Relaxed structures from a DFT study of an O vacancy in amorphous In-Ga-Zn oxide (In:Ga:Zn = 3:1:2)

They can include metastable forms and reference structures, such as a clean host or a free molecule. Learned potentials proposed many of the starting structures, and made any amorphous part.

A periodic cell (Ga12In36O95Zn24, charge +2), relaxed in HSE06:
167
Lattice="13.0138 0 0 0 13.0138 0 0 0 13.0138" pbc="T T T"
O 12.119 2.822 0.029
In 8.518 4.49 0.114
O 2.178 0.762 0.17
O 3.666 3.136 0.348
O 7.625 0.054 0.453
O 10.82 0.126 0.494
O 4.689 9.559 0.536
O 1.948 8.097 0.638
In 5.313 4.749 0.674
O 4.647 12.817 0.671
Zn 10.724 9.284 0.967
In 1.255 9.971 1.05
O 6.825 3.303 1.171
In 1.087 6.323 1.325
O 9.571 10.821 1.342
Zn 12.082 11.906 1.347
Ga 9.258 12.65 1.287
O 12.367 5.113 1.39
Zn 10.72 6.126 1.472
O 7.383 8.329 1.631
O 4.736 6.978 1.704
Zn 2.869 12.889 1.742
Ga 12.335 3.286 1.803
Zn 6.211 12.681 1.888
O 9.012 5.27 2.072
O 12.39 9.953 2.066
In 2.764 3.197 2.252
O 10.384 7.828 2.324
In 5.466 8.912 2.285
Zn 8.193 10.069 2.33
O 2.497 11.082 2.298
O 0.825 2.595 2.49
O 2.377 5.22 2.501
O 10.858 2.785 2.749
O 4.814 4.332 2.7
O 6.425 10.906 2.691
O 9.202 0.203 3.047
O 12.569 12.805 2.964
O 3.087 1.25 3.144
O 0.465 7.1 3.169
In 8.369 7.235 3.151
In 6.277 2.987 3.27
Ga 4.708 6.089 3.338
O 6.158 0.842 3.444
In 12.085 8.501 3.59
Zn 1.033 1.036 3.685
In 11.025 0.974 3.766
In 9.661 4.132 3.801
O 6.339 6.662 4.085
O 4.554 9.312 4.092
O 8.239 9.277 4.146
O 8.017 2.965 4.266
In 2.846 10.663 4.318
In 1.627 5.937 4.407
Zn 12.837 11.489 4.436
O 0.748 9.726 4.559
In 7.996 0.786 4.732
O 8.931 5.954 4.694
O 3.632 6.507 4.747
In 4.416 0.773 4.777
In 6.373 10.578 4.806
O 1.613 12.322 4.91
O 11.384 4.72 4.975
O 12.679 1.502 5.101
O 4.932 2.822 5.056
O 1.468 4.082 5.241
O 11.068 11.682 5.244
O 10.95 8.366 5.306
In 9.621 10.206 5.447
O 4.54 11.754 5.381
O 9.829 1.498 5.603
Zn 7.193 5.849 5.642
O 7.909 11.736 5.633
Zn 3.119 3.335 5.76
In 4.487 8.05 5.855
In 12.618 3.369 5.989
In 10.45 6.326 6.053
O 1.141 7.176 6.12
O 2.959 1.397 6.194
Ga 1.099 9.013 6.206
O 2.926 9.574 6.322
O 6.672 0.991 6.414
O 6.176 9.244 6.439
Ga 1.596 0.251 6.528
In 11.057 0.216 6.744
O 6.596 4.559 6.951
In 5.713 2.69 7.076
O 7.986 6.821 7.208
Zn 9.649 2.708 7.261
O 12.987 12.829 7.278
O 9.907 4.657 7.36
Ga 7.645 8.585 7.406
O 9.319 9.437 7.354
In 4.037 11.096 7.447
O 3.765 4.086 7.452
Ga 0.432 6.417 7.603
O 0.041 9.483 7.597
O 11.561 2.15 7.72
O 0.137 4.584 7.715
O 11.659 6.847 7.731
In 7.422 12.577 7.72
O 4.571 7.243 7.768
Zn 5.073 5.439 7.904
Zn 11.172 8.786 7.92
O 9.441 12.664 7.923
O 2.409 12.264 7.984
O 1.374 2.111 8.461
In 8.056 5.057 8.546
In 0.375 11.309 8.521
O 5.72 11.645 8.545
O 8.247 2.883 8.639
In 2.066 4.101 8.645
O 4.884 1.759 8.768
O 1.735 6.338 8.935
Zn 2.975 1.141 8.979
In 11.238 4.98 9.001
Zn 3.258 7.62 9.031
Ga 12.696 1.986 9.231
O 7.296 9.054 9.157
O 3.743 9.735 9.236
O 6.034 4.892 9.623
O 11.642 11.395 9.632
Zn 10.043 12.424 9.728
O 9.482 5.715 9.908
O 10.834 8.764 9.854
O 7.413 0.442 10.024
Zn 5.413 0.291 10.084
Zn 5.008 3.22 10.14
In 5.667 9.782 10.06
Ga 8.502 1.986 10.208
O 12.121 3.475 10.205
In 8.963 9.509 10.219
O 3.097 3.614 10.347
O 1.006 10.604 10.338
O 10.174 1.235 10.37
O 12.244 6.193 10.594
O 13.009 0.757 10.656
Ga 2.572 9.813 10.679
O 3.325 0.369 10.77
Zn 1.07 6.726 10.839
O 2.589 7.988 10.914
Zn 5.81 6.145 11.011
O 9.141 11.316 11.064
In 12.032 10.14 11.185
In 10.436 7.122 11.25
O 5.601 8.065 11.409
O 5.787 11.366 11.408
O 5.407 1.863 11.633
Zn 7.588 12.231 11.633
In 1.474 12.585 11.623
O 8.793 8.256 11.845
In 11.427 1.288 11.946
O 8.346 2.829 11.859
Zn 2.769 4.37 12.03
In 12.243 4.603 12.043
O 4.199 5.736 12.222
O 2.849 10.852 12.165
Ga 3.787 1.368 12.426
O 1.202 5.435 12.363
O 11.676 8.598 12.469
O 10.333 5.478 12.631
O 6.928 5.765 12.682
Zn 6.947 1.874 12.84
In 3.857 7.745 12.787
Zn 7.234 7.758 12.763
Ga 4.559 11.203 12.792
O 0.133 11.314 12.792

A periodic cell (Ga12In36O95Zn24, charge +2), relaxed in r2SCAN:
167
Lattice="13.0138 0 0 0 13.0138 0 0 0 13.0138" pbc="T T T"
O 12.25 2.763 0.049
In 8.546 4.493 0.114
O 2.172 0.76 0.204
O 7.621 0.053 0.449
O 3.674 3.13 0.367
O 10.825 0.15 0.491
O 4.693 9.539 0.583
In 5.337 4.783 0.698
O 1.97 8.098 0.659
O 4.637 12.825 0.699
Zn 10.748 9.302 0.937
In 1.249 9.973 1.059
O 6.859 3.327 1.196
In 1.115 6.321 1.326
O 9.557 10.804 1.294
Zn 12.105 11.944 1.341
Ga 9.263 12.642 1.265
O 12.413 5.076 1.385
Zn 10.789 6.115 1.474
O 7.399 8.308 1.649
O 4.727 6.907 1.705
Ga 12.367 3.25 1.824
Zn 2.828 12.898 1.795
Zn 6.213 12.691 1.899
O 9.054 5.303 2.066
O 12.374 9.991 2.08
In 2.786 3.182 2.287
O 10.434 7.836 2.294
In 5.478 8.839 2.324
Zn 8.179 10.106 2.315
O 2.481 11.092 2.326
O 0.837 2.618 2.614
O 2.405 5.238 2.558
O 10.843 2.792 2.723
O 4.787 4.305 2.717
O 6.424 10.912 2.677
O 9.19 0.168 3.039
O 12.601 12.826 2.96
O 0.393 7.085 3.143
In 8.498 7.301 3.131
O 3.103 1.236 3.198
In 6.277 3.004 3.301
Ga 4.451 6.043 3.352
O 6.169 0.847 3.453
In 12.074 8.535 3.624
In 11.008 0.968 3.739
Zn 1.045 1.039 3.793
In 9.662 4.15 3.807
O 4.556 9.329 4.089
O 8.238 9.297 4.138
O 8.019 2.978 4.302
O 6.017 6.771 4.29
In 1.444 5.887 4.447
In 2.844 10.665 4.351
Zn 12.853 11.493 4.415
O 0.74 9.728 4.566
In 7.99 0.781 4.741
O 8.82 5.959 4.664
In 4.463 0.773 4.842
O 3.414 6.51 4.774
In 6.365 10.584 4.801
O 11.347 4.801 4.997
O 1.588 12.346 4.977
O 12.586 1.498 5.129
O 4.933 2.859 5.091
O 1.415 4.038 5.327
O 10.861 8.397 5.309
O 11.105 11.706 5.26
O 4.545 11.736 5.398
In 9.615 10.252 5.476
O 9.806 1.516 5.602
Zn 7.107 5.888 5.63
O 7.918 11.742 5.643
Zn 3.106 3.326 5.777
In 4.585 7.944 5.764
In 12.53 3.387 6.033
In 10.287 6.374 6.126
O 0.957 7.169 6.105
Ga 1.118 8.995 6.212
O 3.003 1.396 6.253
O 2.946 9.484 6.303
O 6.599 0.961 6.407
O 6.177 9.282 6.479
Ga 1.683 0.222 6.65
In 11.131 0.276 6.719
O 6.595 4.607 6.972
In 5.728 2.708 7.121
O 8.117 6.857 7.14
Zn 9.568 2.669 7.25
O 9.86 4.613 7.372
Ga 7.653 8.604 7.416
O 9.302 9.527 7.43
In 4.077 10.986 7.446
O 3.76 4.108 7.459
O 0.018 12.999 7.46
Ga 0.309 6.487 7.647
O 0.03 9.459 7.596
O 11.53 2.229 7.735
In 7.431 12.589 7.748
O 0.062 4.639 7.763
O 11.533 6.875 7.789
O 4.619 7.256 7.759
Zn 5.055 5.448 7.936
Zn 11.156 8.836 7.939
O 2.384 12.053 7.946
O 9.464 12.754 7.896
O 1.395 2.193 8.476
In 0.398 11.293 8.512
O 8.161 2.85 8.624
In 2.035 4.217 8.614
In 8.05 5.059 8.554
O 5.741 11.601 8.586
O 4.937 1.808 8.847
O 1.712 6.41 8.905
In 11.211 4.904 9.025
Zn 3.268 7.652 8.985
Ga 12.713 1.941 9.199
O 7.288 8.893 9.206
Zn 3.003 1.558 9.295
O 3.76 9.69 9.261
O 6.051 4.91 9.644
O 11.623 11.339 9.585
Zn 10.059 12.404 9.687
O 10.855 8.738 9.883
O 7.386 0.416 10.009
O 9.466 5.681 9.951
Zn 5.38 0.24 10.077
In 5.699 9.783 10.079
Ga 8.475 1.961 10.2
Zn 5.125 3.247 10.231
In 8.969 9.487 10.214
O 12.089 3.389 10.255
O 3.118 3.546 10.302
O 10.147 1.207 10.354
O 1.01 10.588 10.359
O 0.005 0.718 10.629
O 12.279 6.149 10.586
Ga 2.58 9.798 10.7
O 3.359 0.386 10.812
Zn 1.08 6.743 10.852
O 2.609 7.966 10.926
Zn 5.842 6.182 11.012
O 9.126 11.321 11.029
In 12.044 10.126 11.189
In 10.477 7.102 11.269
O 5.777 11.373 11.441
O 5.637 8.076 11.458
Zn 7.585 12.233 11.634
In 1.486 12.577 11.632
O 5.433 1.877 11.682
O 8.349 2.822 11.849
In 11.431 1.317 11.913
O 8.857 8.279 11.907
Zn 2.808 4.325 12.005
In 12.303 4.564 12.059
O 4.222 5.71 12.185
O 2.854 10.843 12.194
O 1.263 5.423 12.355
Ga 3.828 1.341 12.507
O 11.756 8.558 12.497
O 10.387 5.448 12.64
O 6.958 5.783 12.681
In 3.868 7.73 12.786
Zn 7.273 7.766 12.77
Ga 4.565 11.186 12.845
O 0.12 11.323 12.792
Zn 6.971 1.88 12.879

A periodic cell (Ga12In36O95Zn24, charge +2), relaxed in HSE06:
167
Lattice="13.0138 0 0 0 13.0138 0 0 0 13.0138" pbc="T T T"
O 12.183 2.788 0.034
In 8.544 4.499 0.129
O 2.19 0.742 0.192
O 3.669 3.124 0.371
O 7.631 0.063 0.464
O 10.834 0.128 0.495
O 1.962 8.086 0.649
O 4.683 9.534 0.589
In 5.331 4.787 0.727
O 4.65 12.807 0.692
Zn 10.752 9.312 0.949
In 1.252 9.954 1.071
O 6.838 3.332 1.212
In 1.12 6.303 1.319
O 9.552 10.81 1.313
Zn 12.125 11.938 1.347
Ga 9.27 12.646 1.279
O 12.413 5.08 1.367
Zn 10.786 6.11 1.46
O 4.73 6.918 1.727
O 7.391 8.294 1.685
Ga 12.35 3.258 1.806
Zn 2.845 12.876 1.78
Zn 6.221 12.688 1.906
O 9.064 5.3 2.069
O 12.389 9.975 2.082
In 2.764 3.174 2.266
O 10.448 7.834 2.284
In 5.47 8.85 2.327
Zn 8.167 10.104 2.318
O 2.48 11.071 2.326
O 2.383 5.208 2.54
O 0.824 2.593 2.554
O 10.846 2.804 2.734
O 4.791 4.315 2.737
O 6.419 10.908 2.691
O 9.196 0.189 3.047
O 12.571 12.824 2.975
O 0.399 7.066 3.132
In 8.545 7.327 3.147
O 3.088 1.238 3.175
In 6.261 2.99 3.304
Ga 4.485 6.052 3.373
O 6.156 0.846 3.466
In 12.094 8.515 3.615
In 11.003 0.989 3.748
Zn 1.02 1.043 3.773
In 9.644 4.148 3.801
O 4.566 9.337 4.092
O 8.254 9.3 4.136
O 8.011 2.973 4.277
In 2.844 10.651 4.348
In 1.462 5.888 4.433
O 5.995 6.764 4.352
Zn 12.843 11.491 4.426
O 0.737 9.721 4.567
In 7.992 0.787 4.745
O 8.82 5.968 4.66
O 3.398 6.549 4.738
In 4.42 0.766 4.81
In 6.363 10.586 4.81
O 1.597 12.328 4.947
O 11.315 4.772 5.004
O 12.582 1.513 5.117
O 4.915 2.827 5.092
O 1.399 4.04 5.296
O 10.855 8.359 5.258
O 11.097 11.684 5.279
O 4.541 11.745 5.393
In 9.622 10.236 5.46
O 9.806 1.506 5.612
O 7.909 11.742 5.633
Zn 7.122 5.882 5.654
Zn 3.073 3.304 5.796
In 4.588 7.944 5.76
In 12.528 3.386 6.025
In 10.299 6.358 6.112
O 0.967 7.169 6.096
O 2.974 1.373 6.232
Ga 1.121 8.994 6.209
O 2.948 9.492 6.294
O 6.664 0.991 6.434
O 6.187 9.275 6.471
Ga 1.676 0.177 6.623
In 11.117 0.261 6.723
O 6.599 4.577 6.985
In 5.715 2.698 7.095
O 8.093 6.848 7.167
Zn 9.594 2.674 7.276
O 9.87 4.627 7.379
Ga 7.661 8.603 7.417
O 9.314 9.494 7.378
In 4.078 10.993 7.44
O 0.011 12.947 7.407
O 3.732 4.119 7.452
Ga 0.315 6.481 7.627
O 0.026 9.46 7.588
O 11.546 2.202 7.733
O 0.066 4.639 7.745
O 4.596 7.235 7.734
In 7.444 12.577 7.731
O 11.543 6.874 7.768
Zn 5.061 5.433 7.933
O 2.371 12.021 7.922
O 9.466 12.725 7.907
Zn 11.146 8.823 7.951
O 1.387 2.213 8.502
In 0.388 11.282 8.508
In 2.026 4.226 8.615
In 8.057 5.055 8.562
O 5.738 11.63 8.563
O 8.22 2.877 8.673
O 4.933 1.837 8.831
O 1.7 6.41 8.901
In 11.209 4.944 9.02
Zn 3.263 7.65 8.971
Ga 12.707 1.976 9.223
O 7.309 8.972 9.196
Zn 3.001 1.594 9.316
O 3.779 9.688 9.252
O 6.056 4.928 9.648
O 11.653 11.373 9.629
Zn 10.056 12.404 9.704
O 9.472 5.716 9.932
O 10.831 8.762 9.889
Zn 5.395 0.27 10.042
O 7.394 0.44 10.031
In 5.697 9.775 10.082
Ga 8.497 1.97 10.232
Zn 5.125 3.262 10.224
O 12.086 3.437 10.233
O 3.118 3.579 10.296
In 8.957 9.489 10.273
O 1.021 10.583 10.346
O 10.159 1.204 10.391
O 12.268 6.172 10.594
O 0.025 0.753 10.655
Ga 2.59 9.796 10.682
O 3.364 0.397 10.805
Zn 1.083 6.739 10.851
O 2.617 7.97 10.919
Zn 5.845 6.172 11.042
O 9.119 11.324 11.043
In 12.063 10.131 11.187
In 10.47 7.112 11.265
O 5.8 11.34 11.444
O 5.636 8.076 11.461
Zn 7.58 12.245 11.64
In 1.501 12.573 11.628
O 5.431 1.891 11.684
In 11.445 1.286 11.935
O 8.356 2.837 11.877
O 8.844 8.255 11.918
Zn 2.812 4.329 12.015
In 12.282 4.577 12.046
O 4.224 5.715 12.225
O 2.881 10.848 12.156
O 1.248 5.413 12.346
Ga 3.837 1.335 12.501
O 11.733 8.59 12.481
O 10.372 5.458 12.628
O 6.951 5.772 12.709
In 3.868 7.733 12.79
Zn 7.267 7.754 12.802
Ga 4.577 11.175 12.83
O 0.159 11.312 12.802
Zn 6.969 1.895 12.886

A periodic cell (Ga12In36O95Zn24, charge +2), relaxed in r2SCAN:
167
Lattice="13.0138 0 0 0 13.0138 0 0 0 13.0138" pbc="T T T"
O 2.232 0.866 0.022
O 12.087 2.791 0.059
In 8.484 4.431 0.094
O 7.604 0.049 0.436
O 3.634 3.284 0.358
O 10.793 0.125 0.463
O 4.698 9.507 0.563
In 5.301 4.781 0.68
O 1.957 8.109 0.714
O 4.73 12.675 0.79
Zn 10.744 9.257 0.943
In 1.279 10.021 1.034
O 6.811 3.281 1.17
O 9.6 10.798 1.319
Zn 12.042 11.893 1.308
Ga 9.234 12.631 1.253
O 12.366 5.067 1.423
In 1.068 6.34 1.396
Zn 10.715 6.07 1.482
O 7.419 8.293 1.595
Zn 2.991 13.002 1.616
O 4.753 6.886 1.686
Ga 12.352 3.235 1.833
Zn 6.242 12.63 1.946
O 9.021 5.189 2.079
O 12.386 9.961 2.069
In 2.82 3.22 2.31
O 10.398 7.793 2.299
In 5.512 8.835 2.299
Zn 8.246 10.027 2.327
O 2.469 11.197 2.266
O 0.874 2.574 2.476
O 2.416 5.26 2.559
O 4.816 4.281 2.748
O 6.484 10.841 2.707
O 10.934 2.706 2.856
O 12.592 12.794 2.921
O 9.205 0.151 3.031
In 8.385 7.178 3.116
O 3.143 1.25 3.159
In 6.301 2.963 3.303
O 0.417 7.029 3.253
Ga 4.665 6.046 3.356
O 6.178 0.82 3.48
Zn 1.111 0.966 3.575
In 12.068 8.485 3.59
In 11.052 0.853 3.817
In 9.696 4.077 3.841
O 6.33 6.662 4.051
O 8.271 9.208 4.133
O 4.546 9.267 4.077
In 2.867 10.668 4.262
Zn 12.858 11.418 4.343
O 8.029 2.929 4.351
In 1.627 5.889 4.483
O 0.754 9.672 4.53
In 8.013 0.712 4.721
O 8.939 5.907 4.681
O 3.652 6.444 4.819
In 6.386 10.536 4.804
In 4.438 0.774 4.861
O 1.593 12.287 4.861
O 11.399 4.678 5.052
O 12.959 1.421 5.207
O 4.974 2.817 5.189
O 11.09 11.702 5.185
O 1.533 4.022 5.303
O 10.955 8.364 5.34
In 9.644 10.175 5.43
O 4.553 11.722 5.364
O 9.877 1.441 5.59
Zn 7.192 5.89 5.613
O 7.956 11.669 5.64
In 4.487 8.031 5.876
Zn 3.175 3.308 5.952
In 12.67 3.329 6.042
In 10.401 6.317 6.106
O 1.173 7.139 6.191
Ga 1.103 8.98 6.193
O 2.942 1.342 6.314
O 2.922 9.539 6.287
Ga 1.358 0.376 6.357
O 6.666 0.875 6.385
O 6.214 9.189 6.426
In 10.986 0.127 6.814
O 6.561 4.655 6.945
In 5.992 2.663 7.133
O 8.138 6.833 7.148
Zn 9.627 2.68 7.235
O 9.858 4.606 7.393
Ga 7.696 8.58 7.394
O 9.349 9.483 7.394
In 3.958 11.076 7.415
O 12.908 12.874 7.378
O 0.048 9.451 7.591
O 11.509 2.148 7.716
O 3.655 4.114 7.665
Ga 0.427 6.388 7.664
O 0.103 4.564 7.782
O 11.645 6.829 7.768
O 4.579 7.267 7.826
In 7.372 12.487 7.753
Zn 4.997 5.437 7.901
Zn 11.19 8.784 7.925
O 2.315 12.225 7.875
O 9.381 12.644 7.983
O 1.327 2.105 8.448
O 8.076 2.806 8.518
In 8.033 5.074 8.538
In 0.409 11.29 8.497
O 5.663 11.557 8.528
Zn 3.002 1.053 8.626
O 4.917 1.764 8.707
In 1.981 4.042 8.861
In 11.227 4.921 9.021
O 1.717 6.285 9.038
Zn 3.233 7.589 9.075
Ga 12.658 1.912 9.208
O 7.303 8.979 9.152
O 3.689 9.702 9.22
O 6.018 4.886 9.613
O 11.602 11.329 9.564
Zn 10.062 12.423 9.771
O 9.449 5.65 9.942
O 10.842 8.723 9.861
O 7.315 0.387 9.99
In 5.65 9.772 10.003
Zn 5.296 0.273 10.121
Zn 5.027 3.223 10.059
Ga 8.378 1.942 10.151
O 12.143 3.415 10.241
In 8.976 9.529 10.186
O 10.095 1.27 10.316
O 0.998 10.613 10.347
O 3.236 0.395 10.543
O 12.927 0.691 10.627
O 3.043 3.332 10.622
O 12.214 6.158 10.602
Ga 2.571 9.826 10.692
Zn 0.98 6.817 10.891
Zn 5.823 6.172 10.977
O 2.54 8 10.95
O 9.123 11.331 11.084
In 12.027 10.129 11.179
In 10.411 7.1 11.262
O 5.605 8.077 11.387
O 5.744 11.353 11.384
O 5.31 1.879 11.574
Zn 7.534 12.213 11.632
In 1.48 12.583 11.563
O 8.194 2.8 11.787
O 8.804 8.289 11.849
In 11.367 1.309 11.908
Ga 3.48 1.782 11.987
Zn 2.731 4.528 12.092
In 12.236 4.584 12.08
O 4.208 5.779 12.146
O 2.851 10.854 12.191
O 1.154 5.518 12.401
O 11.724 8.551 12.471
O 10.311 5.442 12.642
O 6.927 5.766 12.659
Zn 7.23 7.765 12.723
Zn 6.799 1.838 12.835
In 3.839 7.751 12.788
Ga 4.584 11.166 12.833
O 0.114 11.333 12.77

A periodic cell (Ga12In36O95Zn24, charge +2), relaxed in HSE06:
167
Lattice="13.0138 0 0 0 13.0138 0 0 0 13.0138" pbc="T T T"
O 2.253 0.857 0.006
O 12.004 2.829 0.047
In 8.473 4.439 0.12
O 3.634 3.284 0.355
O 7.613 0.058 0.459
O 10.807 0.108 0.499
O 4.703 9.487 0.555
In 5.284 4.779 0.702
O 1.944 8.098 0.683
O 4.741 12.636 0.808
Zn 10.74 9.264 0.959
In 1.292 10.008 1.027
O 6.79 3.288 1.182
O 9.587 10.797 1.348
Zn 12.07 11.884 1.329
Ga 9.238 12.624 1.271
O 12.355 5.085 1.412
In 1.067 6.326 1.379
Zn 10.7 6.081 1.472
O 7.402 8.275 1.625
Zn 2.999 12.98 1.597
O 4.757 6.891 1.708
Ga 12.327 3.255 1.816
O 12.409 9.943 2.049
Zn 6.254 12.62 1.961
O 9.021 5.195 2.098
In 2.791 3.216 2.278
O 10.402 7.796 2.304
In 5.496 8.843 2.303
Zn 8.229 10.006 2.335
O 2.472 11.171 2.26
O 0.851 2.563 2.412
O 2.391 5.234 2.526
O 6.475 10.826 2.726
O 4.813 4.279 2.762
O 10.928 2.718 2.859
O 9.196 0.162 3.041
O 12.562 12.795 2.955
O 3.115 1.257 3.124
O 0.459 7.038 3.237
In 8.394 7.177 3.152
In 6.285 2.941 3.299
Ga 4.737 6.046 3.372
O 6.162 0.81 3.5
Zn 1.082 0.982 3.554
In 12.104 8.48 3.561
In 11.03 0.872 3.813
In 9.676 4.074 3.838
O 6.39 6.616 4.058
O 8.276 9.19 4.136
O 4.537 9.273 4.079
O 8.025 2.916 4.313
In 2.853 10.662 4.258
Zn 12.845 11.439 4.4
In 1.678 5.904 4.454
O 0.751 9.684 4.543
In 8.014 0.712 4.73
O 8.977 5.919 4.726
In 4.367 0.764 4.808
O 3.684 6.471 4.793
In 6.369 10.547 4.814
O 1.609 12.29 4.837
O 11.423 4.63 5.014
O 12.989 1.438 5.206
O 4.956 2.767 5.175
O 11.054 11.67 5.191
O 1.547 4.044 5.264
O 11.001 8.317 5.287
In 9.647 10.137 5.407
O 4.538 11.738 5.358
O 9.89 1.428 5.592
O 7.938 11.657 5.638
Zn 7.218 5.875 5.657
In 4.462 8.056 5.89
Zn 3.161 3.3 5.954
In 12.71 3.326 6.023
In 10.545 6.283 6.029
O 1.201 7.142 6.177
Ga 1.096 8.983 6.197
Ga 1.344 0.367 6.336
O 2.92 1.335 6.297
O 2.913 9.56 6.29
O 6.784 0.91 6.438
O 6.182 9.212 6.427
In 10.952 0.099 6.82
O 6.563 4.579 6.942
In 5.951 2.632 7.102
Zn 9.671 2.71 7.268
O 7.895 6.819 7.269
O 9.36 9.37 7.303
O 12.883 12.764 7.263
O 9.885 4.656 7.368
Ga 7.66 8.596 7.411
In 3.947 11.104 7.412
Ga 0.473 6.369 7.643
O 0.047 9.444 7.6
O 11.519 2.096 7.725
O 3.638 4.127 7.652
O 0.123 4.554 7.745
O 11.692 6.821 7.741
O 4.541 7.242 7.802
In 7.384 12.456 7.751
Zn 5.025 5.423 7.882
Zn 11.18 8.757 7.938
O 2.297 12.227 7.874
O 9.387 12.542 7.999
O 1.305 2.1 8.461
In 8.035 5.063 8.544
In 0.399 11.284 8.493
O 5.625 11.639 8.525
Zn 2.976 1.043 8.634
O 8.168 2.848 8.582
O 4.9 1.778 8.691
In 1.985 4.024 8.852
In 11.231 4.976 9.004
O 1.717 6.258 9.043
Zn 3.234 7.577 9.078
O 7.335 9.238 9.113
Ga 12.639 1.948 9.241
O 3.704 9.714 9.216
O 6.012 4.888 9.614
O 11.639 11.379 9.614
Zn 10.056 12.428 9.797
O 9.462 5.681 9.915
O 10.806 8.759 9.861
O 7.344 0.413 10.018
Zn 5.024 3.225 10.049
In 5.635 9.785 10.02
Zn 5.319 0.292 10.078
Ga 8.418 1.96 10.189
O 12.151 3.484 10.207
In 8.966 9.56 10.268
O 1.009 10.623 10.34
O 10.125 1.269 10.36
O 3.235 0.398 10.538
O 3.037 3.337 10.617
O 12.196 6.192 10.61
O 12.947 0.743 10.67
Ga 2.576 9.828 10.677
Zn 0.984 6.803 10.888
O 2.541 8.005 10.936
Zn 5.819 6.151 10.998
O 9.152 11.351 11.149
In 10.392 7.113 11.249
In 12.04 10.147 11.182
O 5.601 8.071 11.362
O 5.771 11.331 11.401
O 5.31 1.882 11.567
Zn 7.54 12.232 11.645
In 1.492 12.585 11.559
O 8.217 2.811 11.828
O 8.762 8.252 11.835
In 11.381 1.274 11.953
Ga 3.484 1.781 11.964
Zn 2.729 4.525 12.094
In 12.199 4.602 12.061
O 4.2 5.785 12.176
O 2.873 10.848 12.169
O 1.133 5.497 12.39
O 11.677 8.591 12.449
O 10.283 5.462 12.636
O 6.909 5.75 12.684
Zn 6.8 1.853 12.836
Zn 7.208 7.747 12.756
In 3.835 7.751 12.784
Ga 4.595 11.15 12.828
O 0.147 11.334 12.778
